Relaxed point defects in Sc4HfN5 (Immm)

Each is one defect in a periodic cell, named by the atoms that it adds and removes. Nearby atoms may have rearranged, and its site needn't be the most stable one. Unless it was free, the lattice is the bulk crystal's, which may come from another functional.

One interstitial Mg atom (Hf7MgN35Sc28), relaxed in r2SCAN with the lattice free:
71
Lattice="-3.2042 -9.0364 0.0015 -4.8095 2.2589 8.0188 -4.8093 2.2615 -8.0194" pbc="T T T"
N -6.419 -2.251 -6.465
Sc -6.405 -4.508 -6.389
Sc -6.404 -0.007 -6.393
Mg -9.616 -5.681 -4.822
N -8.008 -4.533 -4.827
Sc -8.014 -2.268 -4.809
Sc -4.813 -2.269 -4.811
N -4.778 -0.037 -4.823
Sc -4.484 2.046 -4.804
N -6.359 -6.813 -3.217
Sc -6.402 -4.509 -3.246
N -6.418 -2.258 -3.229
N -3.209 -2.27 -3.22
N -9.619 -2.236 -3.194
Sc -3.157 -0.061 -3.209
Sc -6.408 -0.007 -3.232
N -6.414 2.238 -3.212
Sc -9.617 -4.312 -2.936
Sc -4.794 -6.771 -1.697
Sc -4.807 -2.261 -1.667
N -8.008 -4.501 -1.561
N -4.809 -4.505 -1.607
Sc -7.993 -2.217 -1.609
N -8.018 0.008 -1.583
N -4.801 -0.003 -1.584
N -1.59 -0.012 -1.571
Sc -8.007 2.243 -1.641
Sc -4.807 2.252 -1.645
N -11.226 -4.508 -1.54
N -6.419 -6.77 -0.059
Hf -6.432 -4.473 -0.055
Hf -3.188 -4.467 -0.052
N -3.195 -6.767 -0.042
Hf -9.608 -4.507 0.045
N -9.621 -2.251 0.015
N -6.415 -2.254 -0.023
N -3.203 -2.249 -0.011
Hf -9.611 -0.004 0.001
Hf -6.408 -0.013 -0.021
Hf -3.206 -0.026 -0.026
N -9.611 2.264 -0.006
N -6.398 2.253 -0.018
Sc -4.808 -6.586 1.311
N -4.805 -4.494 1.531
N -4.837 -0.025 1.543
N -1.607 -0.002 1.54
N -11.18 -4.55 1.563
N -7.994 -4.531 1.559
Sc -8.023 -2.257 1.631
Sc -4.855 -2.304 1.59
N -8.017 -0.011 1.554
Sc -7.967 2.206 1.597
Sc -4.801 2.242 1.621
N -6.411 -6.793 3.192
Sc -9.542 -4.537 3.207
Sc -6.413 -4.527 3.207
N -9.623 -2.269 3.196
N -6.429 -2.284 3.195
N -3.232 -2.302 3.195
Sc -3.525 -0.226 3.213
Sc -6.475 -0.029 3.205
N -6.382 2.233 3.194
N -7.997 -4.536 4.797
Sc -8.023 -2.26 4.774
Sc -4.856 -2.308 4.824
N -4.846 -0.029 4.812
Sc -4.801 2.243 4.779
Sc -6.439 -4.484 6.415
N -6.41 -2.254 6.443
Sc -6.407 -0.015 6.377
Hf -4.804 2.24 8
